Relaxed structures: I-42m Cu2ZnGeSe4(001) on I-4 Cu2ZnSnS4(001)

2 cells of Cu2ZnGeSe4(001) on 2 of Cu2ZnSnS4(001), with [110] along [110]; the film is strained by −3.0% and −3.0% in the plane and +3.8% along its normal. The learned potential PET-MAD placed the film on the substrate, for up to three pairs of terminations. DFT then relaxed up to 6 Å on each side of the interface, with the rest of the substrate held and the rest of the film rigid, and the same atoms of each slab alone.

The interface (36 Cu, 8 Ge, 40 S, 32 Se, 10 Sn and 18 Zn atoms), relaxed in r2SCAN+rVV10:
144
Lattice="5.3958 5.3958 0 -5.3958 5.3958 0 0 0 64" pbc="T T F"
Sn -2.011 4.812 7.656
Cu -0.123 2.827 8.575
S 1.45 4.235 8.774
S 3.944 6.588 8.775
S -4.053 4.078 8.875
S -1.204 6.821 8.857
Zn 2.673 2.724 9.946
Cu 0.039 0.102 10.046
Zn 2.616 7.963 10.03
Cu -0.026 5.345 10.108
S 4.023 4.155 11.391
S -3.949 6.685 11.446
S -1.45 4.073 11.461
S 1.371 6.588 11.481
Sn 0.007 2.693 12.788
Cu -2.689 5.389 12.83
Cu 2.738 5.356 12.824
Sn -0.009 8.102 12.771
S -3.968 4.091 14.222
S 1.427 4.091 14.222
S -1.427 6.701 14.222
S 3.968 6.701 14.222
Zn 0 0 15.522
Cu -2.698 2.698 15.522
Cu 2.698 2.698 15.522
Zn 0 5.396 15.522
S 1.305 1.427 16.821
S -1.305 3.968 16.821
S 1.305 6.823 16.821
S -1.305 9.364 16.821
Cu 0 2.698 18.214
Sn -2.698 5.396 18.214
Sn 2.698 5.396 18.214
Cu 0 8.094 18.214
S -1.27 1.393 19.606
S 1.27 4.003 19.606
S -1.27 6.789 19.606
S 1.27 9.399 19.606
Cu 0 0 20.906
Zn -2.698 2.698 20.906
Zn 2.698 2.698 20.906
Cu 0 5.396 20.906
S -1.393 4.125 22.206
S 4.003 4.125 22.206
S -4.003 6.666 22.206
S 1.393 6.666 22.206
Sn 0 2.698 23.598
Cu -2.698 5.396 23.598
Cu 2.698 5.396 23.598
Sn 0 8.094 23.598
S -3.968 4.091 24.991
S 1.427 4.091 24.991
S -1.427 6.701 24.991
S 3.968 6.701 24.991
Zn 0 0 26.291
Cu -2.698 2.698 26.291
Cu 2.698 2.698 26.291
Zn 0 5.396 26.291
S 1.305 1.427 27.59
S -1.305 3.968 27.59
S 1.305 6.823 27.59
S -1.305 9.364 27.59
Cu 0.001 2.699 28.978
Sn -2.697 5.398 28.988
Sn 2.699 5.397 28.994
Cu 0.001 8.095 28.961
S -1.273 1.408 30.38
S 1.271 3.997 30.38
S -1.268 6.82 30.361
S 1.266 9.376 30.361
Cu -5.355 5.41 31.637
Cu -0.041 5.392 31.637
Zn -2.607 2.813 31.701
Zn -2.79 7.989 31.701
S 1.228 6.817 32.929
S -1.232 9.384 32.929
S -1.308 4.125 33.025
S -4.091 6.68 33.026
Cu -0.002 2.705 34.057
Cu -2.7 5.402 34.16
Sn 2.696 5.404 34.206
Cu -0.002 8.101 34.315
Se -3.998 4.076 35.736
Se -1.405 6.734 35.736
Se -1.243 1.493 35.827
Se 1.238 3.921 35.828
Zn -5.322 5.359 37.282
Zn -0.081 5.452 37.282
Ge -2.592 8.082 37.303
Ge 2.585 8.123 37.304
Se 1.382 1.405 38.765
Se -1.388 4.008 38.765
Se 4.067 4.086 38.805
Se 1.322 6.724 38.805
Cu -0.003 2.707 40.188
Cu -2.701 5.405 40.173
Cu 2.695 5.405 40.2
Cu -0.003 8.103 40.194
Se -1.332 1.336 41.598
Se -4.069 4.077 41.597
Se 1.327 4.077 41.597
Se -1.332 6.732 41.598
Ge -0.004 0.008 43.078
Zn -2.703 2.705 43.079
Zn 2.693 2.705 43.079
Ge -0.004 5.404 43.078
Se 1.322 1.338 44.558
Se -1.331 4.073 44.557
Se 4.064 4.073 44.557
Se 1.322 6.734 44.558
Cu -0.002 2.707 45.968
Cu -2.701 5.405 45.966
Cu 2.694 5.405 45.966
Cu -0.002 8.103 45.968
Se -1.371 1.379 47.374
Se -4.03 4.034 47.374
Se 1.365 4.034 47.374
Se -1.371 6.775 47.374
Zn -0.005 0.007 48.855
Ge -2.702 2.706 48.855
Ge 2.694 2.706 48.855
Zn -0.005 5.403 48.855
Se 1.366 1.375 50.334
Se -1.376 4.036 50.334
Se 4.02 4.036 50.334
Se 1.366 6.771 50.334
Cu -0.003 2.707 51.742
Cu -2.7 5.405 51.745
Cu 2.696 5.405 51.745
Cu -0.003 8.103 51.742
Se -4.048 4.071 53.143
Se 1.348 4.071 53.143
Se -1.346 6.731 53.144
Se 4.05 6.731 53.144
Ge -0.002 0.004 54.606
Ge -0.002 5.4 54.606
Zn -2.699 2.702 54.684
Zn 2.696 2.702 54.684
Se 1.102 1.488 56.121
Se -1.099 3.906 56.119
Se 1.102 6.884 56.121
Se -1.099 9.302 56.119
Cu -2.7 5.39 56.367
Cu 2.696 5.39 56.367

The strained slab of I-42m Cu2ZnGeSe4(001) alone (16 Cu, 8 Ge, 32 Se and 8 Zn atoms), relaxed in r2SCAN+rVV10:
64
Lattice="5.3958 5.3958 0 -5.3958 5.3958 0 0 0 34.56" pbc="T T F"
Cu -0.003 2.715 6.882
Cu -0.003 8.111 6.881
Se -3.796 4.208 7.111
Se 1.6 4.207 7.111
Se -1.599 6.61 7.111
Se 3.797 6.61 7.111
Zn -0.002 0.01 8.564
Ge -2.701 2.708 8.644
Ge 2.696 2.708 8.643
Zn -0.002 5.406 8.564
Se 1.338 1.38 10.108
Se -1.344 4.037 10.108
Se 1.338 6.776 10.108
Se -1.344 9.433 10.108
Cu -0.004 2.708 11.526
Cu -2.701 5.406 11.49
Cu 2.695 5.405 11.49
Cu -0.004 8.104 11.526
Se -1.336 1.34 12.916
Se -4.072 4.08 12.916
Se 1.324 4.08 12.916
Se -1.336 6.736 12.916
Ge -0.007 0.012 14.396
Zn -2.706 2.708 14.397
Zn 2.69 2.708 14.397
Ge -0.008 5.407 14.396
Se 1.318 1.342 15.876
Se -1.335 4.076 15.875
Se 4.061 4.076 15.875
Se 1.318 6.737 15.876
Cu -0.005 2.711 17.287
Cu -2.705 5.408 17.284
Cu 2.691 5.408 17.284
Cu -0.005 8.106 17.287
Se -1.374 1.383 18.693
Se -4.034 4.038 18.693
Se 1.362 4.038 18.693
Se -1.374 6.778 18.693
Zn -0.008 0.011 20.174
Ge -2.705 2.71 20.173
Ge 2.69 2.71 20.173
Zn -0.008 5.406 20.174
Se 1.363 1.378 21.652
Se -1.38 4.04 21.653
Se 4.016 4.04 21.653
Se 1.363 6.774 21.652
Cu -0.007 2.71 23.061
Cu -2.703 5.408 23.063
Cu 2.693 5.408 23.063
Cu -0.007 8.106 23.061
Se -4.051 4.075 24.461
Se 1.344 4.075 24.461
Se -1.349 6.734 24.463
Se 4.046 6.734 24.463
Ge -0.006 0.008 25.925
Ge -0.006 5.404 25.925
Zn -2.703 2.705 26.003
Zn 2.693 2.705 26.003
Se 1.099 1.492 27.439
Se -1.102 3.909 27.438
Se 1.099 6.888 27.439
Se -1.102 9.305 27.438
Cu -2.703 5.394 27.685
Cu 2.692 5.394 27.685

The interface (36 Cu, 8 Ge, 40 S, 32 Se, 10 Sn and 18 Zn atoms), relaxed in r2SCAN+rVV10:
144
Lattice="5.3958 5.3958 0 -5.3958 5.3958 0 0 0 61.44" pbc="T T F"
Cu 2.668 2.717 6.522
Zn 0.033 10.752 6.694
S -1.291 3.991 7.082
S 1.276 6.786 7.077
S 1.306 1.464 7.477
S -1.312 9.31 7.473
Cu -0.228 2.874 8.694
Sn -2.445 5.202 8.669
Sn 2.458 5.595 8.659
Cu 0.237 7.917 8.691
S -1.304 1.371 10.065
S 1.247 4.002 10.063
S -1.238 6.794 10.069
S 1.303 9.428 10.061
Zn 2.698 2.699 11.343
Zn -2.701 2.701 11.371
Cu 0.001 5.392 11.386
Cu 5.391 5.397 11.355
S -1.393 4.125 12.662
S 4.003 4.125 12.662
S -4.003 6.666 12.662
S 1.393 6.666 12.662
Sn 0 2.698 14.054
Cu -2.698 5.396 14.054
Cu 2.698 5.396 14.054
Sn 0 8.094 14.054
S -3.968 4.091 15.447
S 1.427 4.091 15.447
S -1.427 6.701 15.447
S 3.968 6.701 15.447
Zn 0 0 16.747
Cu -2.698 2.698 16.747
Cu 2.698 2.698 16.747
Zn 0 5.396 16.747
S 1.305 1.427 18.046
S -1.305 3.968 18.046
S 1.305 6.823 18.046
S -1.305 9.364 18.046
Cu 0 2.698 19.439
Sn -2.698 5.396 19.439
Sn 2.698 5.396 19.439
Cu 0 8.094 19.439
S -1.27 1.393 20.831
S 1.27 4.003 20.831
S -1.27 6.789 20.831
S 1.27 9.399 20.831
Cu 0 0 22.131
Zn -2.698 2.698 22.131
Zn 2.698 2.698 22.131
Cu 0 5.396 22.131
S -1.393 4.125 23.431
S 4.003 4.125 23.431
S -4.003 6.666 23.431
S 1.393 6.666 23.431
Sn 0 2.698 24.823
Cu -2.698 5.396 24.823
Cu 2.698 5.396 24.823
Sn 0 8.094 24.823
S -3.968 4.091 26.216
S 1.427 4.091 26.216
S -1.427 6.701 26.216
S 3.968 6.701 26.216
Cu 2.697 2.697 27.527
Zn 0.001 5.394 27.526
Zn 5.387 5.386 27.505
Cu 2.694 8.09 27.497
S 1.222 1.481 28.794
S -1.378 4.011 28.821
S 1.37 6.786 28.826
S -1.235 9.301 28.812
Cu -0.04 2.81 30.239
Sn -2.829 5.446 30.228
Sn 2.829 5.366 30.228
Cu -0.016 7.916 30.262
Cu -0.047 5.367 31.114
S 1.485 3.879 31.624
S 1.231 9.348 31.635
S -1.176 1.371 31.668
S -1.511 6.859 31.65
Zn -2.631 2.724 32.86
Cu -5.351 5.351 33.043
Cu 0.603 4.94 33.39
Se -3.955 6.816 34.317
Se -1.33 9.257 34.32
Se -1.245 3.995 34.459
Se 1.5 6.763 34.479
Zn -2.696 5.448 35.843
Ge 0.075 2.529 35.88
Zn 2.854 5.24 35.877
Ge 0.032 8.12 35.862
Se 1.365 3.948 37.329
Se -3.971 3.996 37.334
Se -1.235 6.717 37.334
Se 4.121 6.662 37.386
Cu -2.638 2.642 38.744
Cu 0.069 5.33 38.749
Cu -2.634 8.034 38.73
Cu -5.308 5.314 38.765
Se -1.302 4.002 40.153
Se -3.957 6.662 40.153
Se 1.439 6.662 40.153
Se -1.302 9.398 40.153
Zn 0.067 2.632 41.634
Ge -2.63 5.331 41.633
Ge 2.766 5.33 41.633
Zn 0.067 8.028 41.634
Se -3.962 4.003 43.112
Se 1.434 4.003 43.112
Se -1.3 6.656 43.113
Se 4.096 6.656 43.113
Cu -2.629 2.633 44.521
Cu -5.327 5.333 44.523
Cu 0.069 5.333 44.523
Cu -2.629 8.029 44.521
Se -1.259 3.964 45.929
Se -4 6.7 45.93
Se 1.396 6.7 45.93
Se -1.259 9.36 45.929
Ge 0.068 2.633 47.41
Zn -2.631 5.33 47.41
Zn 2.765 5.33 47.41
Ge 0.068 8.028 47.41
Se -1.264 1.305 48.889
Se 1.398 3.959 48.889
Se -1.264 6.701 48.889
Se 1.398 9.354 48.889
Cu -2.629 2.635 50.3
Cu -5.327 5.331 50.298
Cu 0.069 5.331 50.298
Cu -2.629 8.031 50.3
Se -1.303 3.989 51.699
Se -3.963 6.682 51.698
Se 1.433 6.682 51.698
Se -1.303 9.384 51.699
Zn 0.064 2.635 53.239
Ge -2.634 5.332 53.162
Ge 2.762 5.332 53.162
Zn 0.064 8.031 53.239
Se -4.128 4.236 54.674
Se 1.268 4.236 54.674
Se -1.15 6.437 54.676
Se 4.246 6.437 54.676
Cu -2.644 8.03 54.922
Cu 2.752 8.03 54.922
